Relaxed point defects in BaSr3Ti4O12 (Im-3m)

Each is one defect in a periodic cell, named by the atoms that it adds and removes. Nearby atoms may have rearranged, and its site needn't be the most stable one. Unless it was free, the lattice is the bulk crystal's, which may come from another functional.

Ba in place of one O atom (Ba5O47Sr12Ti16, charge +4), loosely relaxed in r2SCAN:
80
Lattice="-7.8583 -7.8583 0 -7.8583 0 -7.8583 0 -7.8583 -7.8583" pbc="T T T"
Ti -13.3 -13.725 -13.933
O -11.771 -9.921 -13.779
O -13.973 -11.944 -13.659
Ti -9.822 -9.801 -13.712
O -7.858 -9.668 -13.696
Ba -7.858 -5.99 -12.863
O -13.462 -13.869 -11.836
O -9.925 -13.815 -11.82
Ba -11.792 -11.763 -11.787
O -9.815 -9.833 -11.785
Sr -11.798 -7.932 -11.73
Sr -7.858 -8.433 -11.417
O -7.858 -5.953 -10.277
Ti -9.845 -13.774 -9.877
Ti -9.818 -5.926 -9.878
Ti -5.899 -5.926 -9.878
O -5.966 -3.904 -9.87
O -9.864 -11.824 -9.83
Ti -13.732 -9.797 -9.769
O -11.797 -9.824 -9.8
O -3.92 -9.824 -9.8
O -9.82 -7.911 -9.796
O -5.896 -7.911 -9.795
O -13.685 -7.843 -9.799
O -2.029 -7.843 -9.802
O -7.858 -10.007 -9.738
Ti -9.874 -9.92 -9.731
Ti -5.843 -9.92 -9.731
O -11.765 -5.903 -9.656
O -3.951 -5.905 -9.655
Sr -11.911 -11.726 -7.964
Sr -7.858 -11.738 -7.897
Sr -11.717 -7.924 -7.929
Ba -7.859 -7.902 -7.873
Sr -3.999 -7.925 -7.93
O -9.571 -5.828 -7.923
O -6.147 -5.83 -7.924
Sr -7.859 -3.858 -7.911
O -9.837 -1.999 -7.858
O -5.883 -2 -7.859
O -9.673 -13.704 -7.826
O -6.043 -13.703 -7.825
O -9.88 -9.944 -7.84
O -5.837 -9.945 -7.84
O -11.591 -5.747 -6.26
O -4.127 -5.748 -6.262
Ti -2.418 -5.867 -6.076
O -9.94 -7.884 -5.967
O -5.781 -7.884 -5.966
Ti -9.836 -9.75 -5.869
O -7.859 -9.779 -5.877
Ti -5.881 -9.75 -5.868
O -13.658 -7.787 -5.932
O -2.06 -7.787 -5.931
Ti -9.689 -5.837 -5.946
Ti -6.028 -5.837 -5.946
O -9.625 -3.939 -5.89
O -6.089 -3.939 -5.894
O -3.946 -2.064 -5.922
Ti -5.894 -1.943 -5.855
O -1.746 -4.086 -5.802
O -7.859 -6.059 -5.731
O -5.791 -5.955 -3.962
O -2.256 -6.009 -3.977
O -9.815 -9.732 -3.936
O -5.901 -9.73 -3.935
Sr -7.859 -7.815 -3.885
Sr -7.858 -3.982 -3.889
Ba -3.924 -3.904 -3.929
O -5.899 -1.975 -3.927
Sr -3.918 -0.074 -3.871
Sr -7.857 -11.251 -3.746
O -7.858 -5.892 -2.092
O -7.858 -9.714 -1.951
Ti -5.871 -5.915 -2.019
O -5.854 -3.966 -1.971
O -1.891 -3.904 -2.011
Ti -1.984 -1.939 -1.911
Ba -7.858 -7.886 -0.062
Sr -3.805 -3.868 -0.105

Sr in place of one O atom (Ba4O47Sr13Ti16, charge +4), loosely relaxed in r2SCAN:
80
Lattice="-7.8583 -7.8583 0 -7.8583 0 -7.8583 0 -7.8583 -7.8583" pbc="T T T"
Ti -13.366 -13.596 -13.822
O -11.753 -9.943 -13.787
Ti -9.819 -9.729 -13.729
O -7.859 -9.366 -13.663
Sr -7.858 -6.879 -13.545
O -9.675 -6.013 -11.933
O -6.042 -6.012 -11.933
O -9.883 -13.766 -11.788
Ba -11.745 -11.754 -11.772
O -9.789 -9.801 -11.754
O -5.928 -9.802 -11.755
Sr -7.859 -11.762 -11.734
Sr -11.781 -7.906 -11.741
Sr -3.937 -7.905 -11.741
Sr -7.858 -8.179 -11.183
Ti -9.825 -13.786 -9.901
O -13.766 -11.801 -9.886
Ti -13.729 -9.881 -9.86
O -13.698 -7.858 -9.862
O -2.018 -7.857 -9.863
O -7.858 -5.909 -9.889
O -9.858 -11.819 -9.761
O -11.793 -9.82 -9.79
O -3.924 -9.82 -9.792
O -9.847 -7.871 -9.772
O -5.868 -7.871 -9.773
Ti -9.805 -5.933 -9.816
Ti -5.911 -5.933 -9.816
O -7.858 -9.957 -9.713
Ti -9.872 -9.92 -9.732
Ti -5.845 -9.92 -9.732
O -11.771 -5.914 -9.735
O -3.946 -5.914 -9.734
Sr -11.907 -11.699 -7.931
Sr -7.859 -11.748 -7.886
Sr -11.762 -7.899 -7.904
Sr -3.954 -7.9 -7.904
O -9.699 -5.816 -7.871
O -6.018 -5.819 -7.871
Sr -7.858 -3.895 -7.944
O -9.785 -2.027 -7.889
O -5.934 -2.029 -7.889
O -9.884 -9.874 -7.835
O -5.831 -9.874 -7.835
Ba -7.859 -7.89 -7.8
O -9.561 -13.769 -7.719
O -6.154 -13.77 -7.72
O -11.63 -5.647 -6.082
O -4.086 -5.649 -6.083
Ti -2.351 -5.738 -5.964
O -9.648 -11.828 -5.864
O -6.07 -11.828 -5.864
Ti -9.839 -9.749 -5.874
Ti -5.877 -9.749 -5.874
O -9.962 -7.854 -5.909
O -5.758 -7.854 -5.908
O -13.501 -7.818 -5.944
O -2.216 -7.817 -5.944
Ti -9.698 -5.794 -5.925
Ti -6.018 -5.795 -5.925
O -9.541 -3.901 -5.876
O -6.175 -3.901 -5.877
O -3.964 -2.085 -5.93
Ti -5.898 -1.871 -5.872
O -7.859 -9.747 -5.846
O -7.858 -6.059 -5.758
Sr -7.858 -7.892 -3.968
Sr -7.859 -11.7 -3.888
O -9.867 -9.782 -3.945
O -5.85 -9.782 -3.944
O -5.832 -5.906 -3.929
Ba -3.97 -3.897 -3.915
O -7.858 -9.871 -2.11
O -7.858 -5.88 -2.09
Ti -5.891 -5.928 -2.043
O -1.952 -3.943 -2.029
Ti -1.988 -2.023 -2.003
O -5.858 -3.961 -1.902
Ba -7.858 -8.024 -0.394
Sr -3.808 -3.842 -0.072

Sr in place of one Ti atom (Ba4O48Sr13Ti15, charge -2), loosely relaxed in r2SCAN:
80
Lattice="-7.8583 -7.8583 0 -7.8583 0 -7.8583 0 -7.8583 -7.8583" pbc="T T T"
Ba -15.698 -15.694 -15.698
O -10.007 -11.801 -13.813
Sr -13.753 -13.756 -13.748
Ti -9.804 -9.815 -13.743
O -9.659 -7.861 -13.694
O -6.23 -8.112 -13.445
Ba -11.807 -11.807 -11.802
O -13.794 -9.977 -11.788
O -9.799 -9.848 -11.785
O -9.622 -5.877 -11.797
Sr -7.909 -7.884 -11.673
O -6.246 -5.61 -11.535
O -11.795 -13.806 -10.001
O -5.902 -7.858 -10.002
O -9.834 -7.873 -9.855
Ti -9.82 -13.748 -9.808
O -9.84 -11.785 -9.784
Ti -13.751 -9.827 -9.821
O -11.783 -9.789 -9.83
Ti -9.838 -9.833 -9.828
O -7.871 -9.847 -9.84
Ti -5.894 -9.824 -9.824
O -3.918 -9.802 -9.808
Ti -9.824 -5.89 -9.803
Ti -5.887 -5.896 -9.798
O -9.816 -3.922 -9.798
O -7.863 -2.003 -9.817
O -7.853 -13.701 -9.658
O -5.884 -11.786 -9.648
O -7.91 -5.865 -9.593
O -5.858 -3.89 -9.575
O -13.402 -6.169 -8.108
Sr -7.878 -11.683 -7.906
O -9.844 -9.833 -7.871
O -1.995 -9.803 -7.866
O -13.709 -9.669 -7.853
O -5.873 -9.608 -7.902
Sr -11.685 -7.909 -7.882
O -10.024 -5.913 -7.863
O -2.233 -5.942 -7.911
Sr -7.842 -3.925 -7.85
Sr -3.932 -3.944 -7.858
Sr -3.928 -7.853 -7.838
Ba -7.848 -7.844 -7.844
O -5.735 -6.017 -7.836
O -8.109 -13.438 -6.226
O -5.608 -11.542 -6.218
O -7.835 -5.737 -6.036
O -5.766 -3.954 -6.047
O -7.859 -10.015 -5.897
Ti -9.801 -9.816 -5.885
Ti -5.872 -9.797 -5.894
O -11.795 -9.633 -5.888
O -3.897 -9.566 -5.865
O -9.596 -7.914 -5.862
Ti -9.802 -5.88 -5.875
Ti -5.896 -5.891 -5.891
Ti -1.983 -5.882 -5.881
O -2.191 -3.889 -5.928
O -7.912 -2.241 -5.923
Ti -5.88 -1.985 -5.892
O -3.956 -6.056 -5.766
O -6.029 -7.828 -5.741
O -11.538 -6.25 -5.597
O -6.056 -5.766 -3.957
O -9.807 -9.827 -3.92
Sr -3.937 -7.864 -3.93
Sr -7.853 -7.843 -3.925
O -9.562 -5.848 -3.896
Sr -7.854 -3.929 -3.933
Ba -3.94 -3.942 -3.943
Sr -0.091 -3.869 -3.89
O -5.91 -2.174 -3.885
Sr -3.888 -0.104 -3.867
O -5.931 -7.896 -2.21
O -3.884 -5.926 -2.208
O -9.807 -7.867 -2.014
Ti -5.887 -5.904 -1.987
Ti -1.953 -1.95 -1.942
Sr -3.88 -3.896 -0.097

Ti in place of one O atom (Ba4O47Sr12Ti17, charge +4), loosely relaxed in r2SCAN:
80
Lattice="-7.8583 -7.8583 0 -7.8583 0 -7.8583 0 -7.8583 -7.8583" pbc="T T T"
Ba -7.855 -7.844 -15.695
Ti -13.556 -13.877 -13.887
O -11.759 -13.591 -13.848
O -11.849 -10.034 -13.849
Ti -9.818 -9.831 -13.723
O -7.871 -9.765 -13.725
O -14.397 -12.226 -13.443
Ti -7.862 -5.488 -12.287
O -9.639 -6.242 -11.896
O -6.084 -6.244 -11.898
Ba -11.856 -11.768 -11.805
Sr -7.846 -11.773 -11.76
O -9.866 -9.804 -11.824
Sr -7.849 -8.234 -11.655
Sr -11.747 -7.868 -11.726
Sr -3.956 -7.86 -11.721
O -7.862 -5.939 -10.142
O -13.858 -11.788 -9.954
Ti -9.808 -13.698 -9.863
O -9.864 -11.832 -9.902
O -7.86 -9.957 -9.875
O -11.731 -5.924 -9.877
O -3.997 -5.924 -9.88
O -11.788 -9.84 -9.777
Ti -9.827 -9.84 -9.761
Ti -5.881 -9.842 -9.759
O -3.931 -9.844 -9.778
O -9.826 -7.947 -9.769
O -5.891 -7.949 -9.774
O -13.666 -7.836 -9.776
O -2.053 -7.835 -9.779
Ti -9.791 -5.842 -9.814
Ti -5.909 -5.842 -9.818
Ti -13.699 -9.724 -9.738
Sr -3.976 -7.851 -7.962
Sr -11.731 -7.849 -7.959
O -9.801 -13.666 -7.887
O -5.919 -13.669 -7.886
Sr -11.841 -11.762 -7.946
Ba -7.851 -7.84 -7.905
O -9.739 -5.812 -7.938
O -5.978 -5.811 -7.938
Sr -7.851 -3.843 -7.901
O -9.836 -2.075 -7.885
O -5.885 -2.078 -7.887
Sr -7.854 -11.76 -7.798
O -9.8 -10.01 -7.844
O -5.924 -10.012 -7.846
O -13.547 -7.934 -6.054
O -2.181 -7.932 -6.055
O -10.014 -7.831 -6.041
O -5.701 -7.829 -6.043
Ti -2.161 -6.024 -6.031
O -3.957 -5.722 -5.991
O -3.882 -2.179 -5.993
Ti -9.838 -9.618 -5.903
O -7.865 -9.647 -5.883
Ti -5.848 -9.621 -5.905
O -7.858 -6.014 -5.859
Ti -9.763 -5.806 -5.884
Ti -5.947 -5.805 -5.889
O -9.686 -3.954 -5.905
O -6.039 -3.952 -5.907
Ti -5.839 -1.975 -5.873
O -1.319 -4.368 -5.582
O -9.878 -9.656 -3.978
O -5.842 -9.645 -3.976
O -9.84 -5.984 -3.985
O -5.877 -5.98 -3.984
O -5.848 -1.95 -3.971
Sr -7.848 -7.693 -3.868
Ba -3.852 -3.917 -3.944
Sr -7.853 -10.931 -3.81
O -7.863 -5.89 -2.059
O -1.86 -3.932 -2.091
Ti -5.87 -5.841 -2.003
O -5.859 -3.976 -2.044
O -7.862 -9.65 -1.906
Ti -2.01 -1.862 -1.874
Sr -3.861 -3.895 -0.075

Ti in place of one O atom (Ba4O47Sr12Ti17, charge +6), loosely relaxed in r2SCAN:
80
Lattice="-7.8583 -7.8583 0 -7.8583 0 -7.8583 0 -7.8583 -7.8583" pbc="T T T"
Ti -13.382 -13.848 -14.094
O -9.909 -11.762 -13.861
Ti -9.798 -9.951 -13.766
O -9.146 -7.356 -13.615
O -6.496 -7.43 -13.599
O -11.701 -13.887 -13.504
Ti -7.876 -5.902 -12.877
Ba -11.847 -11.768 -11.802
O -9.838 -9.801 -11.828
Sr -11.74 -7.945 -11.725
Sr -3.941 -7.929 -11.724
O -6.55 -5.878 -11.603
O -9.23 -5.835 -11.627
Sr -7.845 -8.297 -11.539
O -11.921 -13.793 -10.088
Ti -9.792 -13.74 -9.982
O -9.916 -11.8 -9.843
O -7.862 -9.979 -9.824
Ti -9.839 -9.889 -9.807
Ti -5.865 -9.901 -9.806
Ti -13.73 -9.768 -9.799
O -11.791 -9.793 -9.805
O -3.929 -9.808 -9.803
O -9.796 -7.897 -9.819
O -5.926 -7.912 -9.812
Ti -9.69 -5.881 -9.752
Ti -5.915 -5.9 -9.771
O -7.914 -13.677 -9.737
O -9.794 -3.883 -9.727
O -5.932 -3.876 -9.745
O -7.88 -5.819 -9.396
Sr -11.88 -11.705 -8.04
Sr -7.847 -11.709 -7.972
Sr -11.653 -7.951 -8.024
Sr -4.051 -7.951 -8.036
O -13.405 -5.981 -8.01
O -2.367 -5.977 -8.019
Ba -7.85 -7.917 -7.893
Sr -7.842 -3.833 -7.895
O -5.87 -9.963 -7.815
O -9.844 -9.948 -7.819
O -13.72 -9.678 -7.846
O -1.991 -9.67 -7.841
O -10.065 -5.919 -7.816
O -5.682 -5.907 -7.821
Ti -2.349 -5.963 -6.247
O -7.86 -5.758 -6.062
Ti -9.753 -5.866 -5.956
Ti -5.961 -5.85 -5.954
O -5.801 -3.896 -5.995
O -9.173 -12.372 -5.889
O -6.606 -12.422 -5.875
O -7.855 -9.863 -5.858
O -11.798 -9.679 -5.925
O -3.917 -9.675 -5.927
Ti -9.784 -9.639 -5.877
Ti -5.899 -9.623 -5.88
O -9.73 -7.838 -5.87
O -5.983 -7.831 -5.878
O -7.859 -2.056 -5.875
Ti -5.89 -2.069 -5.901
O -4.023 -6.045 -5.635
O -9.827 -9.855 -3.971
O -5.881 -9.854 -3.976
O -9.65 -5.83 -3.993
O -6.093 -5.83 -3.991
Ba -3.837 -3.904 -3.953
O -5.872 -1.956 -3.963
Sr -7.844 -7.794 -3.891
Sr -7.843 -3.96 -3.897
Sr -7.851 -11.364 -3.705
O -3.874 -5.939 -2.233
O -9.878 -7.845 -2.11
O -5.86 -7.844 -2.126
Ti -5.76 -5.901 -2.141
O -7.861 -9.737 -1.966
O -5.829 -3.955 -1.987
Ti -1.977 -1.898 -1.939
Sr -3.825 -3.855 -0.17
Ba -7.843 -7.84 -0.149

Ti in place of one O atom (Ba4O47Sr12Ti17, charge +5, atomic moments summing to 0.8 μB), loosely relaxed in r2SCAN:
80
Lattice="-7.8583 -7.8583 0 -7.8583 0 -7.8583 0 -7.8583 -7.8583" pbc="T T T"
Ti -13.493 -13.882 -13.888
O -11.742 -13.56 -13.853
O -11.837 -10.011 -13.852
Ti -9.815 -9.832 -13.723
O -7.868 -9.75 -13.737
O -14.438 -12.319 -13.417
Ti -7.859 -5.557 -12.203
O -9.632 -6.318 -11.911
O -6.084 -6.317 -11.911
Ba -11.84 -11.745 -11.8
O -9.861 -9.808 -11.829
Sr -7.849 -11.772 -11.748
Sr -11.75 -7.885 -11.708
Sr -3.956 -7.88 -11.703
Sr -7.85 -8.299 -11.618
O -7.859 -5.876 -10.2
O -13.841 -11.79 -9.974
Ti -9.808 -13.693 -9.854
O -9.875 -11.833 -9.894
O -11.725 -5.93 -9.886
O -3.995 -5.929 -9.888
O -7.859 -9.98 -9.849
O -11.787 -9.826 -9.783
O -3.93 -9.829 -9.781
O -9.808 -7.946 -9.756
O -5.905 -7.947 -9.758
O -13.671 -7.83 -9.787
O -2.047 -7.831 -9.789
Ti -9.82 -5.842 -9.8
Ti -5.886 -5.843 -9.802
Ti -9.83 -9.843 -9.745
Ti -5.879 -9.845 -9.741
Ti -13.706 -9.723 -9.745
Sr -11.743 -7.861 -7.973
Sr -3.966 -7.861 -7.973
O -9.801 -13.664 -7.877
O -5.916 -13.666 -7.876
Sr -11.853 -11.744 -7.95
Ba -7.853 -7.845 -7.903
O -9.724 -5.803 -7.947
O -5.989 -5.802 -7.946
Sr -7.853 -3.83 -7.916
O -9.833 -2.07 -7.897
O -5.886 -2.073 -7.898
Sr -7.855 -11.745 -7.783
O -9.813 -10.015 -7.835
O -5.912 -10.015 -7.836
O -13.582 -7.917 -6.069
O -2.146 -7.916 -6.07
O -10.025 -7.807 -6.05
O -5.689 -7.804 -6.051
Ti -2.223 -6.025 -6.031
O -3.974 -5.69 -5.996
O -3.893 -2.155 -5.996
O -7.866 -9.657 -5.896
Ti -9.854 -9.583 -5.905
Ti -5.835 -9.584 -5.905
O -7.857 -6.021 -5.859
Ti -9.744 -5.794 -5.874
Ti -5.968 -5.792 -5.878
O -9.674 -3.946 -5.913
O -6.05 -3.943 -5.915
Ti -5.85 -1.976 -5.87
O -1.274 -4.464 -5.558
O -9.879 -9.656 -3.994
O -5.843 -9.648 -3.991
O -9.833 -5.967 -3.986
O -5.882 -5.963 -3.985
O -5.852 -1.954 -3.976
Sr -7.85 -7.698 -3.852
Ba -3.868 -3.89 -3.938
Sr -7.856 -10.918 -3.825
O -1.875 -3.935 -2.112
O -7.861 -5.878 -2.049
Ti -5.885 -5.836 -1.995
O -5.844 -3.976 -2.035
O -7.86 -9.647 -1.915
Ti -2.005 -1.863 -1.884
Sr -3.851 -3.879 -0.08
Ba -7.855 -7.851 -0.012

Ti in place of one Ba atom (Ba3O48Sr12Ti17, charge +2), loosely relaxed in r2SCAN:
80
Lattice="-7.8583 -7.8583 0 -7.8583 0 -7.8583 0 -7.8583 -7.8583" pbc="T T T"
O -6.411 -7.86 -14.222
Ti -9.761 -9.738 -13.756
Ti -13.646 -13.677 -13.658
O -13.656 -11.841 -13.72
O -9.656 -7.895 -13.669
O -5.926 -9.646 -11.885
Sr -7.873 -11.711 -11.787
O -9.797 -9.898 -11.795
Sr -11.784 -7.881 -11.771
Sr -7.883 -7.866 -11.759
O -5.928 -6.094 -11.834
Ba -11.745 -11.768 -11.744
O -6.044 -11.843 -9.903
O -7.851 -9.789 -9.868
O -9.906 -7.877 -9.918
O -5.962 -4.01 -9.937
Ti -9.818 -13.765 -9.804
O -11.765 -9.924 -9.805
Ti -13.782 -9.751 -9.758
Ti -9.83 -9.761 -9.811
Ti -5.874 -9.754 -9.795
O -13.613 -7.914 -9.768
O -5.793 -7.876 -9.773
O -7.855 -5.971 -9.846
Ti -5.912 -5.854 -9.772
Ti -9.796 -5.839 -9.775
O -9.754 -3.977 -9.775
O -9.661 -11.901 -9.695
O -3.863 -5.889 -9.719
O -6.041 -13.717 -7.857
Sr -11.802 -11.71 -7.871
Sr -3.903 -11.704 -7.858
Sr -7.852 -11.571 -7.855
O -5.878 -9.906 -7.88
O -9.836 -9.787 -7.878
O -1.992 -9.828 -7.875
Sr -11.78 -7.866 -7.886
Ba -7.855 -7.869 -7.851
Sr -3.887 -7.875 -7.858
O -9.863 -5.966 -7.87
O -5.886 -5.834 -7.864
Sr -7.874 -3.859 -7.868
O -5.888 -2.178 -7.906
O -1.712 -6.25 -7.822
Ti -7.664 -14.737 -7.62
O -7.848 -13.635 -6.094
O -9.923 -11.835 -6.06
O -11.86 -9.643 -5.952
O -9.948 -4.013 -5.977
O -7.855 -9.935 -5.89
Ti -9.817 -9.754 -5.863
O -3.92 -9.737 -5.918
O -5.932 -7.86 -5.921
O -11.819 -6.127 -5.911
O -3.911 -6.024 -5.945
Ti -9.776 -5.854 -5.883
O -7.855 -5.811 -5.931
Ti -5.927 -5.836 -5.911
O -5.821 -3.953 -5.863
O -7.889 -2.224 -5.891
Ti -5.969 -1.911 -5.949
Ti -5.857 -9.739 -5.841
O -9.738 -7.879 -5.812
Ti -2.042 -5.844 -5.841
O -1.901 -5.861 -3.973
O -1.958 -2.056 -3.975
Sr -7.862 -11.712 -3.901
O -5.89 -9.775 -3.949
Sr -7.863 -7.886 -3.873
O -5.983 -5.986 -3.919
O -9.689 -5.883 -3.887
Ba -3.932 -3.875 -3.927
Sr -3.892 -0.046 -3.885
O -2.079 -0.072 -2.106
O -7.858 -9.834 -2.03
Ti -5.851 -5.853 -2.028
O -3.949 -2.059 -1.965
O -3.963 -5.865 -1.93
Ti -1.918 -1.893 -1.901
O -7.806 -6.277 -1.672

Ti in place of one Sr atom (Ba4O48Sr11Ti17, charge +2), loosely relaxed in r2SCAN:
80
Lattice="-7.8583 -7.8583 0 -7.8583 0 -7.8583 0 -7.8583 -7.8583" pbc="T T T"
O -13.746 -13.757 -15.693
Ti -13.655 -13.815 -13.845
Ti -9.838 -9.903 -13.785
O -11.796 -13.778 -13.711
O -9.787 -7.808 -13.647
O -5.93 -7.808 -13.641
O -7.859 -5.731 -13.551
Ba -11.796 -11.781 -11.793
O -9.798 -9.852 -11.771
O -5.92 -9.857 -11.77
Sr -7.862 -8.111 -11.795
Sr -11.807 -7.965 -11.799
O -9.591 -5.72 -11.782
O -6.129 -5.709 -11.783
Ti -7.863 -4.935 -11.815
O -7.86 -5.669 -10.028
Ti -9.783 -13.819 -9.879
Ti -13.785 -9.908 -9.87
O -9.769 -7.803 -9.901
O -5.952 -7.801 -9.914
O -11.772 -5.935 -9.863
O -3.945 -5.936 -9.864
O -9.811 -15.679 -9.842
O -7.859 -13.678 -9.804
O -9.858 -11.787 -9.752
Ti -9.835 -9.904 -9.833
O -7.859 -9.877 -9.815
Ti -5.882 -9.903 -9.832
O -11.778 -9.74 -9.808
O -3.938 -9.74 -9.808
Ti -5.807 -5.952 -9.75
O -7.858 -1.968 -9.789
O -5.858 -11.786 -9.747
Ti -9.911 -5.952 -9.749
O -9.876 -3.898 -9.734
O -5.836 -3.898 -9.727
Sr -11.788 -11.765 -7.869
Sr -7.858 -11.786 -7.868
Sr -3.932 -11.765 -7.869
Sr -11.793 -7.97 -7.874
Sr -3.932 -7.969 -7.876
Ba -7.854 -7.906 -7.878
O -9.819 -5.894 -7.874
O -5.899 -5.9 -7.874
Sr -7.858 -3.923 -7.879
O -13.713 -9.778 -7.835
O -9.858 -9.796 -7.846
O -5.856 -9.788 -7.847
O -2.001 -9.784 -7.835
O -1.972 -5.894 -7.836
Ba -7.854 -0.045 -7.849
Ti -2.064 -5.957 -5.987
O -9.832 -11.769 -5.943
O -5.881 -11.768 -5.947
Ti -9.792 -9.912 -5.893
Ti -5.924 -9.911 -5.895
O -11.79 -9.757 -5.885
O -7.858 -9.799 -5.902
O -3.926 -9.755 -5.886
O -9.821 -7.819 -5.854
Ti -9.789 -5.962 -5.874
Ti -5.929 -5.962 -5.876
O -3.922 -5.919 -5.855
O -7.859 -5.839 -5.901
O -9.842 -3.928 -5.944
O -5.876 -3.928 -5.943
O -7.859 -2.005 -5.873
Ti -5.879 -2.044 -5.928
O -5.896 -7.819 -5.849
Sr -7.861 -3.948 -3.95
O -9.827 -9.779 -3.917
O -5.887 -9.78 -3.917
Sr -7.86 -7.993 -3.943
O -9.767 -5.867 -3.925
O -5.946 -5.862 -3.925
Ba -3.915 -3.923 -3.934
Sr -3.907 -0.108 -3.941
O -5.907 -7.82 -1.991
Ti -5.934 -5.961 -2.019
Ti -1.932 -2.05 -2.013

Ti in place of one Sr atom (Ba4O48Sr11Ti17, charge +1, atomic moments summing to 0.9 μB), loosely relaxed in r2SCAN:
80
Lattice="-7.8583 -7.8583 0 -7.8583 0 -7.8583 0 -7.8583 -7.8583" pbc="T T T"
Ti -13.68 -13.815 -13.822
Ti -9.839 -9.894 -13.792
O -11.795 -13.8 -13.702
O -9.776 -7.818 -13.648
O -5.941 -7.817 -13.644
Ba -11.8 -11.792 -11.792
O -9.789 -9.852 -11.767
O -5.929 -9.856 -11.767
Sr -7.859 -8.073 -11.798
Sr -11.803 -7.953 -11.802
O -9.668 -5.738 -11.777
O -6.052 -5.73 -11.777
Ti -7.862 -4.966 -11.789
Ti -9.79 -13.817 -9.871
Ti -13.788 -9.909 -9.881
O -9.782 -7.816 -9.895
O -5.937 -7.816 -9.902
O -11.779 -5.938 -9.861
O -3.939 -5.939 -9.863
O -7.859 -5.703 -9.936
O -7.858 -13.669 -9.787
Ti -9.837 -9.9 -9.834
O -7.859 -9.869 -9.806
Ti -5.88 -9.9 -9.834
O -11.781 -9.737 -9.808
O -3.936 -9.738 -9.809
Ti -9.898 -5.956 -9.772
Ti -5.82 -5.956 -9.773
O -7.858 -1.951 -9.774
O -9.857 -11.784 -9.738
O -5.859 -11.783 -9.733
O -9.882 -3.897 -9.717
O -5.833 -3.897 -9.712
Sr -11.787 -11.782 -7.875
Sr -7.858 -11.8 -7.853
Sr -11.792 -7.956 -7.878
Sr -3.927 -7.955 -7.879
Ba -7.857 -7.897 -7.873
O -9.852 -5.907 -7.868
O -5.866 -5.911 -7.869
Sr -7.859 -3.935 -7.895
O -13.709 -9.774 -7.834
O -9.868 -9.779 -7.847
O -5.846 -9.775 -7.848
O -2.006 -9.778 -7.835
O -13.722 -5.916 -7.835
O -1.997 -5.913 -7.836
Ba -7.857 -0.037 -7.849
O -9.884 -11.762 -5.976
O -5.832 -11.761 -5.979
Ti -2.038 -5.957 -5.965
O -5.861 -3.924 -5.95
Ti -9.791 -9.912 -5.9
Ti -5.925 -9.911 -5.9
O -7.858 -9.812 -5.925
O -11.795 -9.732 -5.881
O -3.922 -9.732 -5.882
Ti -9.797 -5.96 -5.886
Ti -5.92 -5.96 -5.886
O -7.859 -5.811 -5.919
O -9.857 -3.924 -5.949
O -7.859 -2.01 -5.877
Ti -5.878 -2.035 -5.934
O -7.86 -13.564 -5.77
O -9.801 -7.821 -5.838
O -5.917 -7.82 -5.836
O -3.924 -5.942 -5.846
Sr -7.859 -7.997 -3.953
Sr -7.86 -3.944 -3.955
O -9.837 -9.774 -3.918
O -5.879 -9.776 -3.918
O -9.752 -5.856 -3.923
O -5.962 -5.852 -3.922
Ba -3.915 -3.934 -3.934
Sr -3.914 -0.096 -3.943
O -9.805 -7.822 -1.996
O -5.912 -7.822 -2
Ti -5.927 -5.959 -2.012
Ti -1.929 -2.052 -2.023
Sr -3.93 -3.924 -0.017
